Relaxed crystal structures

TlLuSe2 (R-3m), relaxed in HSEsol:
{"group": "R-3m", "cell": {"a": 4.046, "c": 22.965}, "sites": [["Tl", "3a", 0, 0, 0], ["Lu", "3b", 0, 0, 0.5], ["Se", "6c", 0, 0, 0.2344]]}

TlInSe2 (I4/mcm), relaxed in HSEsol:
{"group": "I4/mcm", "cell": {"a": 8.014, "c": 6.81}, "sites": [["Tl", "4a", 0, 0, 0.25], ["In", "4b", 0, 0.5, 0.25], ["Se", "8h", 0.1731, 0.6731, 0]]}

TlCu2Se2 (I4/mmm), relaxed in HSEsol:
{"group": "I4/mmm", "cell": {"a": 3.803, "c": 13.942}, "sites": [["Tl", "2a", 0, 0, 0], ["Cu", "4d", 0, 0.5, 0.25], ["Se", "4e", 0, 0, 0.3593]]}

TlAu3Se2 (P-3m1), relaxed in HSEsol:
{"group": "P-3m1", "cell": {"a": 5.852, "c": 5.395}, "sites": [["Tl", "1b", 0, 0, 0.5], ["Au", "3e", 0.5, 0, 0], ["Se", "2d", "1/3", "2/3", 0.3305]]}

TlInSe2 (I-4m2), relaxed in HSEsol:
{"group": "I-4m2", "cell": {"a": 3.991, "c": 14.155}, "sites": [["Tl", "2a", 0, 0, 0], ["In", "2c", 0, 0.5, 0.25], ["Se", "4e", 0, 0, 0.3661]]}

TlAuSe2 (P4/mbm), relaxed in HSEsol:
{"group": "P4/mbm", "cell": {"a": 7.661, "c": 3.625}, "sites": [["Tl", "2a", 0, 0, 0], ["Au", "2d", 0, 0.5, 0], ["Se", "4h", 0.1537, 0.6537, 0.5]]}

CsTlLu2Se4 (P2/m), relaxed in HSEsol:
{"group": "P2/m", "cell": {"a": 7.069, "b": 4.088, "c": 8.316, "beta": 106.49}, "sites": [["Tl", "1a", 0, 0, 0], ["Cs", "1e", 0.5, 0.5, 0], ["Lu", "1g", 0.5, 0, 0.5], ["Lu", "1f", 0, 0.5, 0.5], ["Se", "2m", 0.2268, 0, 0.6899], ["Se", "2n", 0.7352, 0.5, 0.6947]]}

CsTlLu2Se4 (P2/m), relaxed in HSEsol:
{"group": "P2/m", "cell": {"a": 7.044, "b": 4.069, "c": 8.126, "beta": 89.85}, "sites": [["Tl", "1a", 0, 0, 0], ["Cs", "1e", 0.5, 0.5, 0], ["Lu", "1c", 0, 0, 0.5], ["Lu", "1h", 0.5, 0.5, 0.5], ["Se", "2m", 0.3306, 0, 0.3133], ["Se", "2n", 0.8383, 0.5, 0.3054]]}

FrTlLu2Se4 (P2/m), relaxed in HSEsol:
{"group": "P2/m", "cell": {"a": 7.078, "b": 4.096, "c": 8.423, "beta": 106.41}, "sites": [["Tl", "1a", 0, 0, 0], ["Fr", "1e", 0.5, 0.5, 0], ["Lu", "1g", 0.5, 0, 0.5], ["Lu", "1f", 0, 0.5, 0.5], ["Se", "2m", 0.2256, 0, 0.6865], ["Se", "2n", 0.7355, 0.5, 0.6924]]}

TlSe (I4/mcm), relaxed in HSEsol:
{"group": "I4/mcm", "cell": {"a": 7.982, "c": 6.953}, "sites": [["Tl", "4a", 0, 0, 0.25], ["Tl", "4b", 0, 0.5, 0.25], ["Se", "8h", 0.1786, 0.6786, 0]]}

TlGaSe2 (I-4m2), relaxed in HSEsol:
{"group": "I-4m2", "cell": {"a": 3.826, "c": 13.856}, "sites": [["Tl", "2a", 0, 0, 0], ["Ga", "2c", 0, 0.5, 0.25], ["Se", "4e", 0, 0, 0.3567]]}

Tl3TaSe4 (I-43m), relaxed in HSEsol:
{"group": "I-43m", "cell": {"a": 7.842}, "sites": [["Tl", "6b", 0, 0.5, 0.5], ["Ta", "2a", 0, 0, 0], ["Se", "8c", 0.1756, 0.1756, 0.1756]]}

FrTlLu2Se4 (R-3m), relaxed in HSEsol:
{"group": "R-3m", "cell": {"a": 4.097, "c": 47.99}, "sites": [["Tl", "3a", 0, 0, 0], ["Fr", "3b", 0, 0, 0.5], ["Lu", "6c", 0, 0, 0.2544], ["Se", "6c", 0, 0, 0.1108], ["Se", "6c", 0, 0, 0.3804]]}

FrTlLu2Se4 (P-6m2), relaxed in HSEsol:
{"group": "P-6m2", "cell": {"a": 4.091, "c": 16.016}, "sites": [["Tl", "1e", "2/3", "1/3", 0], ["Fr", "1d", "1/3", "2/3", 0.5], ["Lu", "2g", 0, 0, 0.2374], ["Se", "2h", "1/3", "2/3", 0.1417], ["Se", "2i", "2/3", "1/3", 0.333]]}
